Relaxed surfaces of MoS4B2 (R3)

Miller indices refer to the conventional cell with roughly a = 8.2 Å, c = 40.8 Å. A slab's termination, or an adsorbate's site, needn't be the most stable one. Unless it was free, the lattice is the bulk crystal's, which may come from another functional.

A (0001) slab (14 B, 7 Mo and 28 S atoms), relaxed in r2SCAN+rVV10 with the first 21 atoms held:
49
Lattice="8.1905 0 0 -4.0953 7.0932 0 0 0 24.6684" pbc="T T F"
S 1.752 0.334 10.457
S 7.026 1.35 10.457
S 4.095 2.364 10.461
S 1.173 3.38 10.452
S -1.755 4.387 10.452
S 3.508 5.409 10.457
S 0.581 6.419 10.452
S 0 0 13.972
S 2.929 1.015 13.977
S 5.847 2.029 13.977
S 0.581 3.039 13.982
S 3.509 4.049 13.977
S -1.754 5.07 13.982
S 1.173 6.077 13.982
B 6.435 0.34 14.811
B 1.172 1.35 14.811
B 4.095 2.364 14.817
B -1.171 3.378 14.816
B 1.755 4.39 14.816
B 4.679 5.403 14.811
B -0.584 6.419 14.816
S 1.756 0.338 7.292
S 7.02 1.351 7.292
S 4.095 2.364 7.294
S 1.172 3.377 7.292
S -1.757 4.389 7.292
S 3.51 5.404 7.292
S 0.584 6.42 7.292
Mo 0 0 8.872
Mo 5.266 1.015 8.875
Mo 2.341 2.025 8.875
Mo -0.583 3.039 8.872
Mo 4.678 4.053 8.875
Mo 1.755 5.069 8.872
Mo -1.172 6.079 8.872
B 6.436 0.339 16.538
B 1.171 1.35 16.538
B 4.095 2.364 16.542
B -1.172 3.378 16.541
B 1.756 4.39 16.541
B 4.679 5.404 16.538
B -0.584 6.419 16.541
S 0 0 17.374
S 2.925 1.013 17.378
S 5.85 2.026 17.378
S 0.585 3.039 17.376
S 3.511 4.054 17.378
S -1.756 5.067 17.376
S 1.171 6.08 17.376
